Relaxed structures: Fm-3m ScS(100) on P63/mmc V2GaC(0001)

5 cells of ScS(100) on 9 of V2GaC(0001), with [001] along [1-100]; the film is strained by +0.7% and −3.1% in the plane and +0.5% along its normal. The learned potential PET-MAD placed the film on the substrate, for up to three pairs of terminations. DFT then relaxed up to 6 Å on each side of the interface, with the rest of the substrate held and the rest of the film rigid, and the same atoms of each slab alone.

The interface (18 C, 18 Ga, 25 S, 25 Sc and 36 V atoms), relaxed in r2SCAN+rVV10:
122
Lattice="0 5.0438 0 -13.1041 -2.5219 0 0 0 38.4" pbc="T T F"
Ga -10.191 -0.835 7.464
Ga -7.279 -0.835 7.464
Ga -4.367 -0.835 7.464
Ga -11.647 1.686 7.464
Ga -8.735 1.687 7.464
Ga -5.823 1.686 7.464
Ga -2.911 1.686 7.464
Ga 0.001 1.686 7.464
Ga -1.455 4.208 7.464
V -11.648 -1.679 9.549
V -8.736 -1.679 9.549
V -10.192 0.843 9.549
V -7.28 0.843 9.549
V -4.368 0.843 9.549
V -1.456 0.843 9.549
V -5.824 3.365 9.549
V -2.912 3.365 9.549
V 0 3.365 9.549
C -11.65 0.003 10.65
C -8.738 0.003 10.65
C -5.826 0.003 10.65
C -2.914 0.003 10.65
C -0.002 0.003 10.65
C -10.194 2.525 10.65
C -7.282 2.525 10.65
C -4.37 2.525 10.65
C -1.458 2.525 10.65
V -10.193 -0.838 11.752
V -7.281 -0.838 11.752
V -4.369 -0.838 11.752
V -11.649 1.684 11.752
V -8.737 1.684 11.752
V -5.825 1.684 11.752
V -2.913 1.684 11.752
V -0.001 1.684 11.752
V -1.457 4.206 11.752
Ga -11.647 -1.674 13.833
Ga -8.739 -1.675 13.831
Ga -10.19 0.846 13.832
Ga -7.287 0.846 13.832
Ga -4.363 0.844 13.829
Ga -1.456 0.847 13.831
Ga -5.83 3.371 13.833
Ga -2.917 3.369 13.831
Ga -0.009 3.366 13.83
V -10.188 -0.829 15.925
V -7.289 -0.829 15.925
V -4.365 -0.832 15.918
V -11.652 1.677 15.905
V -8.738 1.687 15.937
V -5.823 1.677 15.903
V -2.914 1.686 15.926
V -0.005 1.688 15.916
V -1.457 4.208 15.924
C -11.64 -0.008 17.02
C -8.738 0.035 17.031
C -5.833 -0.007 17.019
C -2.915 0.027 17.022
C -10.194 2.532 17.025
C -7.282 2.53 17.024
C -4.353 2.509 17.024
C -1.456 2.547 17.021
C -0.019 5.03 17.024
V -11.663 -1.714 18.066
V -8.738 -1.643 18.106
V -13.087 0.809 18.142
V -4.39 0.812 18.148
V -10.206 0.859 18.136
V -7.266 0.857 18.138
V -1.459 0.878 18.101
V -5.814 3.329 18.061
V -2.91 3.4 18.099
S -11.358 1.963 20.105
S -6.073 1.961 20.097
S -3.509 -0.534 20.187
S -0.818 1.988 20.183
S -8.713 -0.568 20.262
Sc -11.275 -0.537 20.585
Sc -6.151 -0.536 20.587
Sc -8.716 1.952 20.609
Sc -3.435 1.979 20.594
Sc -0.894 4.502 20.591
Sc -3.474 -0.537 22.843
Sc -11.348 1.956 22.841
Sc -6.081 1.954 22.843
Sc -0.851 1.982 22.842
Sc -8.713 -0.537 22.866
S -11.337 -0.563 23.087
S -6.091 -0.564 23.087
S -8.715 1.98 23.105
S -3.471 1.981 23.093
S -0.853 4.501 23.091
Sc -11.334 -0.553 25.64
S -8.714 -0.553 25.64
Sc -6.093 -0.553 25.64
S -3.472 -0.553 25.64
S -11.334 1.969 25.64
Sc -8.714 1.969 25.64
S -6.093 1.969 25.64
Sc -3.472 1.969 25.64
S -0.851 1.969 25.64
Sc -0.851 4.491 25.64
S -11.336 -0.558 28.186
S -6.095 -0.558 28.186
S -8.715 1.964 28.186
S -3.474 1.964 28.186
S -0.853 4.485 28.186
Sc -8.714 -0.558 28.278
Sc -3.472 -0.558 28.278
Sc -11.335 1.964 28.278
Sc -6.093 1.964 28.278
Sc -0.851 1.964 28.278
Sc -11.337 -0.557 30.651
Sc -6.095 -0.556 30.651
Sc -8.716 1.965 30.651
Sc -3.475 1.965 30.651
Sc -0.854 4.487 30.651
S -8.716 -0.557 30.982
S -3.474 -0.557 30.982
S -11.337 1.965 30.982
S -6.095 1.965 30.982
S -0.854 1.965 30.982

The strained slab of Fm-3m ScS(100) alone (25 S and 25 Sc atoms), relaxed in r2SCAN+rVV10:
50
Lattice="0 5.0438 0 -13.1041 -2.5219 0 0 0 24" pbc="T T F"
S -8.71 -0.508 6.607
S -3.469 -0.508 6.607
S -11.331 2.014 6.607
S -6.09 2.014 6.607
S -0.848 2.014 6.607
Sc -11.332 -0.508 6.963
Sc -6.09 -0.508 6.963
Sc -8.71 2.014 6.963
Sc -3.469 2.014 6.963
Sc -0.848 4.536 6.963
Sc -8.71 -0.508 9.298
Sc -3.468 -0.508 9.297
Sc -11.331 2.014 9.297
Sc -6.089 2.014 9.297
Sc -0.848 2.014 9.297
S -11.33 -0.508 9.443
S -6.088 -0.508 9.443
S -8.71 2.014 9.443
S -3.468 2.014 9.443
S -0.847 4.536 9.443
Sc -11.33 -0.506 12.005
S -8.709 -0.506 12.005
Sc -6.088 -0.506 12.005
S -3.467 -0.506 12.005
S -11.33 2.016 12.005
Sc -8.709 2.016 12.005
S -6.088 2.016 12.005
Sc -3.467 2.016 12.005
S -0.847 2.016 12.005
Sc -0.847 4.538 12.005
S -11.332 -0.511 14.552
Sc -8.709 -0.511 14.643
S -6.09 -0.511 14.552
Sc -3.468 -0.511 14.643
Sc -11.33 2.011 14.643
S -8.711 2.011 14.552
Sc -6.088 2.011 14.643
S -3.469 2.011 14.552
Sc -0.847 2.011 14.643
S -0.848 4.533 14.552
Sc -11.333 -0.509 17.016
Sc -6.091 -0.509 17.016
Sc -8.712 2.013 17.016
Sc -3.47 2.013 17.016
Sc -0.849 4.535 17.016
S -8.711 -0.509 17.348
S -3.47 -0.509 17.348
S -11.332 2.012 17.348
S -6.091 2.012 17.348
S -0.849 2.012 17.348

The interface (18 C, 18 Ga, 25 S, 25 Sc and 36 V atoms), relaxed in r2SCAN+rVV10:
122
Lattice="0 5.0438 0 -13.1041 -2.5219 0 0 0 38.4" pbc="T T F"
V -10.193 -0.842 6.996
V -7.281 -0.842 6.996
V -11.649 1.68 6.996
V -8.737 1.68 6.996
V -5.825 1.68 6.996
V -2.913 1.68 6.996
V -0.001 1.68 6.996
V -4.369 4.202 6.996
V -1.457 4.202 6.996
C -11.648 0 8.037
C -8.736 0 8.037
C -5.823 0 8.037
C -2.911 0 8.037
C 0.001 0 8.037
C -10.191 2.522 8.037
C -7.279 2.522 8.037
C -4.367 2.522 8.037
C -1.455 2.522 8.037
V -11.646 -1.681 9.139
V -13.102 0.841 9.139
V -10.19 0.841 9.139
V -7.278 0.841 9.139
V -4.366 0.84 9.139
V -1.454 0.84 9.139
V -8.734 3.362 9.139
V -5.822 3.362 9.139
V -2.91 3.362 9.139
Ga -10.192 -0.841 11.237
Ga -7.28 -0.841 11.237
Ga -4.368 -0.841 11.237
Ga -11.648 1.681 11.237
Ga -8.736 1.681 11.237
Ga -5.824 1.681 11.237
Ga -2.912 1.681 11.237
Ga 0 1.681 11.237
Ga -1.456 4.203 11.237
V -11.647 -1.677 13.337
V -8.741 -1.678 13.323
V -13.097 0.838 13.328
V -10.198 0.839 13.329
V -7.281 0.838 13.318
V -4.369 0.84 13.318
V -1.45 0.843 13.322
V -5.822 3.363 13.319
V -2.91 3.361 13.318
C -13.1 -2.518 14.434
C -8.726 -0.005 14.427
C -5.812 -0.002 14.426
C -2.9 0.002 14.414
C -10.197 2.526 14.435
C -7.292 2.525 14.415
C -4.381 2.52 14.425
C -1.467 2.517 14.426
C -11.649 -0.006 14.454
V -10.169 -0.837 15.533
V -7.263 -0.847 15.512
V -11.649 1.684 15.528
V -8.743 1.672 15.5
V -5.858 1.68 15.506
V -2.931 1.674 15.51
V -0.026 1.685 15.532
V -4.335 4.203 15.506
V -1.45 4.194 15.499
Ga -11.656 -1.682 17.631
Ga -4.628 0.731 17.654
Ga -7.439 0.823 17.69
Ga -1.657 0.791 17.678
Ga -13.022 0.859 17.713
Ga -10.271 0.864 17.713
Ga -8.54 3.312 17.678
Ga -5.564 3.253 17.653
Ga -2.751 3.343 17.687
Sc -6.433 -0.495 20.011
Sc -3.749 2.026 20.01
Sc -11.642 -0.364 20.113
Sc -8.988 1.95 20.095
Sc -1.196 4.474 20.092
S -3.791 -0.5 20.84
S -6.391 2.023 20.84
S -9.034 -0.537 20.867
S -1.147 1.986 20.865
S -11.643 2.105 20.871
S -11.643 -0.477 23.396
Sc -9.021 -0.495 23.414
S -6.401 -0.492 23.398
Sc -3.781 -0.492 23.389
Sc -11.643 2.046 23.406
S -9.021 2.027 23.398
Sc -6.4 2.03 23.389
S -3.78 2.029 23.399
Sc -1.159 2.027 23.413
S -1.161 4.549 23.397
Sc -11.643 -0.491 26.039
S -9.022 -0.491 26.039
Sc -6.401 -0.491 26.039
S -3.78 -0.491 26.039
S -11.643 2.031 26.039
Sc -9.022 2.031 26.039
S -6.401 2.031 26.039
Sc -3.78 2.031 26.039
S -1.16 2.031 26.039
Sc -1.16 4.553 26.039
S -11.645 -0.496 28.585
S -6.403 -0.496 28.585
S -9.024 2.026 28.585
S -3.782 2.026 28.585
S -1.161 4.548 28.585
Sc -9.022 -0.496 28.677
Sc -3.781 -0.496 28.677
Sc -11.643 2.026 28.677
Sc -6.401 2.026 28.677
Sc -1.16 2.026 28.677
Sc -11.646 -0.494 31.05
Sc -6.404 -0.494 31.05
Sc -9.025 2.028 31.05
Sc -3.783 2.028 31.05
Sc -1.162 4.55 31.05
S -9.024 -0.494 31.381
S -3.783 -0.494 31.381
S -11.645 2.027 31.381
S -6.404 2.027 31.381
S -1.162 2.027 31.381
